Relaxed structures from a DFT study of Nb on Si's site in Si3N4 (P63/m)

They can include metastable forms and reference structures, such as a clean host or a free molecule. Learned potentials proposed many of the starting structures, and made any amorphous part.

A periodic cell (N96NbSi71, charge -3), relaxed in HSE06:
168
Lattice="0 -13.173 0 11.4082 -6.5865 0 -3.8027 6.5865 11.6245" pbc="T T T"
N 5.252 -12.972 0.632
N 8.623 -15.356 0.728
Si 5.461 -14.694 0.727
Si 9.994 -14.296 0.732
N 8.965 -11.193 0.734
N 1.364 -11.009 0.651
Si -0.23 -10.436 0.709
N 7.612 -8.788 0.717
N -0.032 -8.724 0.727
N 4.819 -8.728 0.725
Si 1.583 -8.102 0.73
Si 9.202 -8.119 0.737
Si 6.241 -7.748 0.721
N 1.382 -6.376 0.721
N 9.033 -6.384 0.727
N 5.193 -4.733 0.725
Si 3.63 -3.985 0.74
N 3.971 -2.34 0.692
Si 7.352 -10.508 0.755
N 0.984 -2.179 0.774
Nb 2.609 -14.112 0.982
Si 2.21 -11.749 2.044
N 10.399 -17.579 2.164
Si 7.8 -15.846 2.195
N 6.25 -15.143 2.182
N 9.967 -13.371 2.19
Si 9.797 -11.642 2.191
N 3.787 -10.966 2.181
N 6.519 -10.99 2.17
Si 4.017 -9.286 2.176
N 10.017 -8.564 2.199
N 2.439 -8.526 2.174
N 6.244 -6.819 2.182
Si 1.358 -5.439 2.186
Si 9.003 -5.432 2.18
Si 6.037 -5.106 2.183
N 2.802 -4.489 2.186
N -0.016 -4.398 2.201
N 7.617 -4.401 2.179
Si 0.219 -2.661 2.226
Si 5.031 -12.2 2.276
N 3.923 -13.588 2.585
Si 5.216 -14.57 3.529
Si 2.518 -1.158 3.52
N 8.628 -15.367 3.64
Si 10.018 -14.343 3.631
N 1.4 -11.219 3.588
N 8.95 -11.206 3.64
Si -0.171 -10.521 3.614
Si 7.343 -10.516 3.615
N 0.001 -8.793 3.625
N 7.605 -8.788 3.64
N 4.811 -8.741 3.634
Si 1.594 -8.12 3.627
Si 9.189 -8.114 3.646
Si 6.232 -7.754 3.64
N 1.37 -6.4 3.638
N 9.028 -6.38 3.637
N 5.183 -4.713 3.628
Si 3.595 -4.013 3.668
N 1.005 -2.217 3.683
N 5.726 -12.891 3.799
N 3.778 -2.373 3.825
Si 2.244 -11.686 5.032
Si 5.293 -11.994 5.132
N 3.841 -11.002 5.091
N 6.576 -10.838 5.145
Si 4.026 -9.284 5.081
N 2.433 -8.567 5.087
N -1.423 -6.801 5.078
N 6.219 -6.797 5.097
Si 1.345 -5.463 5.097
Si 8.996 -5.414 5.078
Si -1.619 -5.073 5.082
Si 6.028 -5.069 5.086
N 2.782 -4.525 5.12
N -0.026 -4.414 5.115
N 7.612 -4.387 5.086
Si 0.205 -2.691 5.096
Si 7.756 -2.649 5.077
N -1.386 -1.971 5.107
N 6.177 -2.009 5.068
N 2.397 -0.226 5.061
N -0.997 2.168 5.072
N 8.611 -15.349 6.533
N 1.396 -11.202 6.51
N 8.969 -11.189 6.534
Si -0.192 -10.508 6.523
N -0.007 -8.789 6.532
N 4.817 -8.743 6.543
Si 1.587 -8.122 6.537
Si -1.395 -7.748 6.528
N 9.033 -6.353 6.54
N 5.179 -4.619 6.538
Si 3.587 -3.914 6.53
N 1.018 -2.186 6.548
Si 5.398 -1.529 6.511
Si 2.421 -1.158 6.501
N 5.254 -12.962 6.579
Si 7.409 -10.437 6.564
N 7.624 -8.731 6.599
Si 9.212 -8.075 6.551
Si 6.223 -7.726 6.551
N 1.373 -6.405 6.552
N 3.795 -2.2 6.583
Si 5.198 -12.009 8.005
N 3.809 -10.972 8.001
N 6.578 -10.954 8.002
Si 4.016 -9.257 7.991
N 2.426 -8.559 7.99
N -1.432 -6.78 7.961
N 6.182 -6.769 8
Si 1.376 -5.43 7.984
Si -1.599 -5.051 7.98
Si 6.015 -5.044 7.992
N -0.001 -4.383 7.989
N 2.786 -4.416 7.991
N 7.611 -4.379 7.994
Si 0.216 -2.668 7.996
Si 7.816 -2.66 7.997
N 6.231 -1.972 7.993
N -1.359 -1.938 8.001
N 2.395 -0.2 7.971
Si -2.413 1.178 7.992
Si 2.216 1.523 7.971
N -1.001 2.184 7.99
Si 7.386 -10.452 9.442
N -0.007 -8.753 9.443
N 4.835 -8.759 9.438
Si 1.594 -8.091 9.447
Si -1.398 -7.696 9.442
N 1.413 -6.367 9.427
N 5.182 -4.593 9.444
N -2.426 -4.506 9.393
Si 3.592 -3.897 9.441
N 1.027 -2.152 9.44
N 3.814 -2.185 9.436
Si -2.209 -1.498 9.448
Si 5.407 -1.518 9.444
Si 2.438 -1.149 9.421
N -2.404 0.225 9.439
N 1.381 1.975 9.438
N 7.6 -8.738 9.466
Si 6.215 -7.712 9.452
N 5.234 0.212 9.454
Si -0.205 2.697 9.454
N -2.779 4.415 9.451
N -1.487 -6.651 10.773
Si 5.195 -12.016 10.904
N 3.811 -10.984 10.895
N 6.568 -10.961 10.886
Si 4.027 -9.267 10.891
N 2.467 -8.552 10.864
N 6.16 -6.763 10.901
Si 1.386 -5.404 10.879
Si -1.606 -4.971 10.864
Si 6.007 -5.034 10.908
N 2.786 -4.38 10.882
N 7.606 -4.378 10.898
N 0.012 -4.343 10.87
Si 0.221 -2.642 10.899
N 6.235 -1.967 10.901
N -1.364 -1.925 10.895
N 2.426 -0.217 10.878
Si -2.428 1.165 10.901
Si 2.225 1.501 10.888
N -1.004 2.15 10.897
Si -3.572 3.933 10.934

A periodic cell (N96NbSi71, charge -4, net moment 1 μB), relaxed in HSE06:
168
Lattice="0 -13.173 0 11.4082 -6.5865 0 -3.8027 6.5865 11.6245" pbc="T T T"
Nb 2.664 -13.955 0.425
N 8.632 -15.368 0.724
Si 5.445 -14.753 0.73
Si 10.002 -14.3 0.725
N 8.998 -11.188 0.741
Si 7.377 -10.512 0.671
Si -0.238 -10.443 0.74
N -0.023 -8.729 0.726
N 4.823 -8.732 0.717
Si 1.592 -8.099 0.719
Si 9.227 -8.125 0.724
Si 6.254 -7.759 0.725
N 1.388 -6.377 0.73
N 9.054 -6.384 0.725
N 5.188 -4.737 0.725
Si 3.613 -3.965 0.709
N 3.977 -2.351 0.718
N 1.012 -2.263 0.728
N 5.133 -13.046 0.82
N 1.336 -11.053 0.789
N 7.633 -8.775 0.766
Si 0.251 -2.676 2.149
N 10.364 -17.549 2.197
Si 7.842 -15.87 2.187
N 6.29 -15.141 2.209
N 9.965 -13.371 2.189
Si 5.188 -12.006 2.178
Si 2.232 -11.636 2.153
Si 9.822 -11.638 2.183
N 6.604 -11 2.18
N 3.829 -10.941 2.179
Si 4.023 -9.244 2.161
N 10.047 -8.565 2.193
N 2.441 -8.522 2.178
N 6.229 -6.814 2.194
Si 1.379 -5.432 2.183
Si 9.002 -5.44 2.176
Si 6.023 -5.098 2.176
N 2.808 -4.461 2.182
N 0.003 -4.406 2.223
N 7.613 -4.411 2.177
N 2.348 -13.286 2.389
N 8.647 -15.368 3.64
Si 5.4 -14.684 3.626
Si 10.027 -14.32 3.639
N 8.986 -11.203 3.645
Si -0.197 -10.482 3.638
Si 7.401 -10.509 3.624
N 0 -8.763 3.625
N 4.825 -8.75 3.632
Si 1.597 -8.105 3.63
Si 9.213 -8.121 3.629
Si 6.241 -7.755 3.639
N 1.406 -6.384 3.642
N 9.029 -6.39 3.63
N 5.184 -4.625 3.625
Si 3.595 -3.904 3.618
N 3.811 -2.19 3.647
N 5.242 -12.958 3.65
N 1.394 -11.12 3.653
N 7.617 -8.791 3.659
N 1.031 -2.217 3.654
Si 2.403 -1.149 3.663
Si 5.192 -12.018 5.09
Si 2.207 -11.657 5.075
N 3.808 -10.982 5.091
N 6.591 -10.991 5.089
Si 4.013 -9.267 5.076
N 2.438 -8.547 5.084
N -1.424 -6.796 5.094
N 6.202 -6.795 5.088
Si 1.388 -5.435 5.094
Si 8.994 -5.434 5.078
Si -1.59 -5.071 5.097
Si 6.015 -5.068 5.079
N 0.002 -4.404 5.1
N 2.792 -4.412 5.08
N 7.609 -4.397 5.065
Si 0.222 -2.691 5.089
Si 7.825 -2.679 5.084
N -1.365 -1.978 5.089
N 6.241 -1.971 5.085
N 2.381 -0.208 5.138
N -1.012 2.171 5.086
N 8.634 -15.375 6.53
N 5.229 -12.968 6.544
N 1.384 -11.195 6.543
N 8.985 -11.194 6.536
Si -0.205 -10.498 6.545
Si 7.405 -10.5 6.542
N 0 -8.781 6.509
N 4.826 -8.77 6.528
N 7.609 -8.781 6.545
Si 1.592 -8.102 6.541
Si 9.206 -8.113 6.537
Si 6.225 -7.748 6.54
N 1.428 -6.378 6.54
N 9.007 -6.394 6.518
N 5.173 -4.619 6.523
Si 3.586 -3.91 6.546
N 1.024 -2.184 6.545
N 3.808 -2.194 6.532
Si 5.401 -1.525 6.539
Si -1.385 -7.736 6.57
Si 2.423 -1.158 6.56
N 7.59 -4.435 7.929
Si 5.194 -12.019 7.997
N 3.809 -10.984 7.99
N 6.579 -10.981 7.987
Si 4.011 -9.266 7.985
N 2.437 -8.567 7.979
N -1.443 -6.785 7.994
N 6.163 -6.798 7.982
Si 1.398 -5.43 8.022
Si -1.598 -5.052 8.025
Si 5.997 -5.072 7.985
N 0.011 -4.393 7.968
N 2.793 -4.401 7.99
Si 0.216 -2.685 7.999
Si 7.819 -2.724 7.98
N 6.243 -1.981 7.977
N -1.359 -1.944 7.983
N 2.411 -0.202 7.999
Si -2.427 1.135 7.981
Si 2.212 1.518 7.996
N -1.008 2.119 7.973
N -0.016 -8.823 9.332
Si 7.41 -10.464 9.436
N 4.831 -8.779 9.431
N 7.583 -8.743 9.446
Si 1.547 -8.125 9.431
Si 6.204 -7.726 9.447
N 1.405 -6.41 9.409
N 5.184 -4.61 9.425
N -2.391 -4.405 9.396
N 3.822 -2.192 9.405
N 1.021 -2.136 9.428
Si -2.211 -1.535 9.446
Si 5.41 -1.537 9.442
Si 2.449 -1.169 9.441
N -2.419 0.193 9.43
N 5.239 0.202 9.442
Si -0.22 2.673 9.435
N -2.761 4.229 9.397
Si -1.509 -7.712 9.539
Si 3.563 -3.93 9.505
N 1.382 1.947 9.451
N -2.416 -6.662 10.597
N -0.096 -4.331 10.807
Si 5.218 -12.021 10.895
N 3.819 -10.995 10.894
N 6.582 -10.955 10.894
Si 4.021 -9.275 10.884
N 2.467 -8.55 10.87
N 6.142 -6.782 10.895
Si 0.603 -5.892 10.917
Si 5.999 -5.046 10.894
N 2.802 -4.365 10.905
N 7.593 -4.42 10.879
Si 0.227 -2.687 10.876
N 6.233 -1.995 10.886
N -1.354 -1.913 10.899
N 2.444 -0.228 10.893
Si -2.436 1.149 10.888
Si 2.228 1.487 10.894
N -0.999 2.105 10.883
Si -3.552 3.906 10.913
Si -1.694 -5.125 10.962
